Relaxed crystal structures

BaAu12 (I4/mmm), relaxed in r2SCAN:
{"group": "I4/mmm", "cell": {"a": 9.486, "c": 5.707}, "sites": [["Ba", "2a", 0, 0, 0], ["Au", "8f", 0.25, 0.25, 0.25], ["Au", "8i", 0.3513, 0, 0], ["Au", "8j", 0.2782, 0.5, 0]]}

Na12Ba (I4/mmm), relaxed in r2SCAN:
{"group": "I4/mmm", "cell": {"a": 12.312, "c": 6.923}, "sites": [["Na", "8f", 0.25, 0.25, 0.25], ["Na", "8i", 0.3549, 0, 0], ["Na", "8j", 0.2873, 0.5, 0], ["Ba", "2a", 0, 0, 0]]}

BaZn12 (I4/mmm), relaxed in r2SCAN:
{"group": "I4/mmm", "cell": {"a": 9.181, "c": 5.139}, "sites": [["Ba", "2a", 0, 0, 0], ["Zn", "8f", 0.25, 0.25, 0.25], ["Zn", "8i", 0.359, 0, 0], ["Zn", "8j", 0.2573, 0.5, 0]]}

NaZn12 (I4/mmm), relaxed in r2SCAN:
{"group": "I4/mmm", "cell": {"a": 8.794, "c": 5.156}, "sites": [["Na", "2a", 0, 0, 0], ["Zn", "8f", 0.25, 0.25, 0.25], ["Zn", "8i", 0.3521, 0, 0], ["Zn", "8j", 0.2782, 0.5, 0]]}

BaAg12 (I4/mmm), relaxed in r2SCAN:
{"group": "I4/mmm", "cell": {"a": 9.644, "c": 5.546}, "sites": [["Ba", "2a", 0, 0, 0], ["Ag", "8f", 0.25, 0.25, 0.25], ["Ag", "8i", 0.3556, 0, 0], ["Ag", "8j", 0.2699, 0.5, 0]]}

CaAu12 (I4/mmm), relaxed in r2SCAN:
{"group": "I4/mmm", "cell": {"a": 9.345, "c": 5.716}, "sites": [["Ca", "2a", 0, 0, 0], ["Au", "8f", 0.25, 0.25, 0.25], ["Au", "8i", 0.3445, 0, 0], ["Au", "8j", 0.2838, 0.5, 0]]}
